Relaxed surfaces of Ge4Te3Se (P2/c)

Miller indices refer to the conventional cell with roughly a = 7.3 Å, b = 8.6 Å, c = 7.3 Å, beta = 109.7°. A slab's termination, or an adsorbate's site, needn't be the most stable one. Unless it was free, the lattice is the bulk crystal's, which may come from another functional.

A (010) slab (8 Ge, 2 Se and 6 Te atoms), relaxed in r2SCAN+rVV10 with the first 8 atoms held:
16
Lattice="7.1782 0 0 -2.4552 6.7651 0 0 0 20.6922" pbc="T T F"
Ge 1.885 0.106 8.994
Ge 4.066 3.277 8.994
Te -0.614 1.691 9.257
Te 1.748 5.074 9.297
Te 2.975 1.691 11.395
Te -1.841 5.074 11.436
Ge 0.657 3.489 11.699
Ge 2.839 6.659 11.699
Te -1.841 5.074 7.175
Se 2.975 1.691 7.347
Ge 0.56 3.386 7.443
Ge 2.935 6.761 7.443
Ge 1.788 0.004 13.249
Ge 4.163 3.379 13.249
Se 1.748 5.074 13.345
Te -0.614 1.691 13.517

A (010) slab (8 Ge, 2 Se and 6 Te atoms), relaxed in r2SCAN+rVV10 with the first 8 atoms held:
16
Lattice="7.1782 0 0 -2.4552 6.7651 0 0 0 20.6922" pbc="T T F"
Te -1.841 5.074 5.925
Se 2.975 1.691 6.097
Ge 0.56 3.386 6.193
Ge 2.935 6.761 6.193
Ge 1.885 0.106 7.744
Ge 4.066 3.277 7.744
Te -0.614 1.691 8.007
Te 1.748 5.074 8.047
Te 2.975 1.691 10.298
Te -1.841 5.074 10.283
Ge 0.593 3.431 10.683
Ge 2.902 6.716 10.683
Ge 4.127 3.42 12.124
Ge -0.631 6.728 12.124
Se 1.748 5.074 12.268
Te -0.614 1.691 12.512

A (010) slab with O added as an adsorbate (8 Ge, 1 O, 2 Se and 6 Te atoms), relaxed in r2SCAN+rVV10 with the first 8 atoms held:
17
Lattice="7.1782 0 0 -2.4552 6.7651 0 0 0 20.6922" pbc="T T F"
Te -1.841 5.074 5.925
Se 2.975 1.691 6.097
Ge 0.56 3.386 6.193
Ge 2.935 6.761 6.193
Ge 1.885 0.106 7.744
Ge 4.066 3.277 7.744
Te -0.614 1.691 8.007
Te 1.748 5.074 8.047
Te 5.205 5.059 10.227
Te 2.919 1.815 10.256
Ge 4.811 0.076 11.152
Ge 0.294 3.886 11.152
Ge 1.193 0.381 11.795
Ge 3.382 3.947 12.137
Te 6.15 1.968 12.798
Se 0.603 5.871 12.824
O 4.499 3.151 13.227

A (010) slab with O added as an adsorbate (8 Ge, 1 O, 2 Se and 6 Te atoms), relaxed in r2SCAN+rVV10 with the first 8 atoms held:
17
Lattice="7.1782 0 0 -2.4552 6.7651 0 0 0 20.6922" pbc="T T F"
Te -1.841 5.074 5.925
Se 2.975 1.691 6.097
Ge 0.56 3.386 6.193
Ge 2.935 6.761 6.193
Ge 1.885 0.106 7.744
Ge 4.066 3.277 7.744
Te -0.614 1.691 8.007
Te 1.748 5.074 8.047
Te -1.821 5.2 10.231
Te 2.871 1.656 10.259
Ge 5.104 0.245 10.937
Ge 0.257 3.594 10.929
Ge 3.666 3.764 11.814
Ge 1.176 0.415 12.206
Se 1.442 5.306 12.544
Te 5.736 2.291 12.783
O -0.062 6.354 13.16

A (010) slab with O added as an adsorbate (8 Ge, 1 O, 2 Se and 6 Te atoms), relaxed in r2SCAN+rVV10 with the first 8 atoms held:
17
Lattice="7.1782 0 0 -2.4552 6.7651 0 0 0 20.6922" pbc="T T F"
Te -1.841 5.074 5.925
Se 2.975 1.691 6.097
Ge 0.56 3.386 6.193
Ge 2.935 6.761 6.193
Ge 1.885 0.106 7.744
Ge 4.066 3.277 7.744
Te -0.614 1.691 8.007
Te 1.748 5.074 8.047
Te 2.983 1.689 10.307
Te 5.339 5.058 10.29
Ge 0.779 3.339 10.697
Ge 3.047 6.574 10.703
Ge 4.624 3.077 12.058
Ge -0.344 6.523 12.109
Se 1.711 5.092 12.306
Te -0.458 1.587 12.545
O 3.808 3.647 13.378

A (010) slab with O added as an adsorbate (8 Ge, 1 O, 2 Se and 6 Te atoms), relaxed in r2SCAN+rVV10 with the first 8 atoms held:
17
Lattice="7.1782 0 0 -2.4552 6.7651 0 0 0 20.6922" pbc="T T F"
Te -1.841 5.074 5.925
Se 2.975 1.691 6.097
Ge 0.56 3.386 6.193
Ge 2.935 6.761 6.193
Ge 1.885 0.106 7.744
Ge 4.066 3.277 7.744
Te -0.614 1.691 8.007
Te 1.748 5.074 8.047
Te 2.921 1.634 10.355
Te 5.267 5.001 10.423
Ge 0.676 3.3 10.625
Ge 2.936 6.62 10.587
Ge 4.281 3.182 12.17
Se 1.792 5.037 12.218
O -1.349 5.742 12.172
Te 6.533 1.618 12.415
Ge 2.473 0.036 12.699

A (010) slab (8 Ge, 2 Se and 6 Te atoms), relaxed in r2SCAN+rVV10 with the first 8 atoms held:
16
Lattice="7.1782 0 0 -2.4552 6.7651 0 0 0 20.6922" pbc="T T F"
Te -1.841 5.074 5.925
Se 2.975 1.691 6.097
Ge 0.56 3.386 6.193
Ge 2.935 6.761 6.193
Ge 1.885 0.106 7.744
Ge 4.066 3.277 7.744
Te -0.614 1.691 8.007
Te 1.748 5.074 8.047
Te 2.991 1.692 10.318
Te 5.342 5.056 10.307
Ge 0.701 3.327 10.656
Ge 3.035 6.653 10.664
Ge -0.387 6.557 12.127
Ge 4.33 3.273 12.161
Se 1.715 5.094 12.241
Te -0.61 1.696 12.501

A (010) slab with S added as an adsorbate (8 Ge, 1 S, 2 Se and 6 Te atoms), relaxed in r2SCAN+rVV10 with the first 8 atoms held:
17
Lattice="7.1782 0 0 -2.4552 6.7651 0 0 0 20.6922" pbc="T T F"
Te -1.841 5.074 5.925
Se 2.975 1.691 6.097
Ge 0.56 3.386 6.193
Ge 2.935 6.761 6.193
Ge 1.885 0.106 7.744
Ge 4.066 3.277 7.744
Te -0.614 1.691 8.007
Te 1.748 5.074 8.047
Te -1.757 5.063 10.109
Te 2.987 1.538 10.155
Ge 0.73 3.189 10.691
Ge 2.912 6.609 10.694
Ge 4.29 3.546 12.036
Se 1.998 4.789 12.248
Te 6.569 1.561 12.54
Ge -1.033 6.292 12.489
S 5.188 4.707 13.804

A (010) slab with S added as an adsorbate (8 Ge, 1 S, 2 Se and 6 Te atoms), relaxed in r2SCAN+rVV10 with the first 8 atoms held:
17
Lattice="7.1782 0 0 -2.4552 6.7651 0 0 0 20.6922" pbc="T T F"
Te -1.841 5.074 5.925
Se 2.975 1.691 6.097
Ge 0.56 3.386 6.193
Ge 2.935 6.761 6.193
Ge 1.885 0.106 7.744
Ge 4.066 3.277 7.744
Te -0.614 1.691 8.007
Te 1.748 5.074 8.047
Te 2.989 1.648 10.305
Te -1.773 5.104 10.368
Ge 5.217 0.019 10.65
Ge 0.479 3.528 10.67
Ge 3.893 3.564 12.097
Ge 1.384 0.341 12.168
Se 1.849 5.001 12.246
Te 6.409 1.779 12.501
S -0.207 6.719 13.999

A (010) slab with S added as an adsorbate (8 Ge, 1 S, 2 Se and 6 Te atoms), relaxed in r2SCAN+rVV10 with the first 8 atoms held:
17
Lattice="7.1782 0 0 -2.4552 6.7651 0 0 0 20.6922" pbc="T T F"
Te -1.841 5.074 5.925
Se 2.975 1.691 6.097
Ge 0.56 3.386 6.193
Ge 2.935 6.761 6.193
Ge 1.885 0.106 7.744
Ge 4.066 3.277 7.744
Te -0.614 1.691 8.007
Te 1.748 5.074 8.047
Te 3.039 1.784 10.173
Ge 5.308 0.174 10.501
Ge 0.867 3.667 10.481
Te -1.758 5.111 10.517
Ge 1.777 0.277 12.11
Se 1.812 5.241 12.142
Te 6.547 1.576 12.564
Ge 4.09 4.399 12.858
S 4.411 6.385 14.045

A (010) slab with S added as an adsorbate (8 Ge, 1 S, 2 Se and 6 Te atoms), relaxed in r2SCAN+rVV10 with the first 8 atoms held:
17
Lattice="7.1782 0 0 -2.4552 6.7651 0 0 0 20.6922" pbc="T T F"
Te -1.841 5.074 5.925
Se 2.975 1.691 6.097
Ge 0.56 3.386 6.193
Ge 2.935 6.761 6.193
Ge 1.885 0.106 7.744
Ge 4.066 3.277 7.744
Te -0.614 1.691 8.007
Te 1.748 5.074 8.047
Te 2.923 1.57 10.222
Ge 0.253 3.154 10.427
Te 5.314 4.987 10.397
Ge 5.206 0.047 10.476
Ge 1.654 0.068 12.126
Se 1.842 5.083 12.229
Te 6.532 1.574 12.365
Ge 3.942 3.65 12.443
S 3.239 5.325 13.954
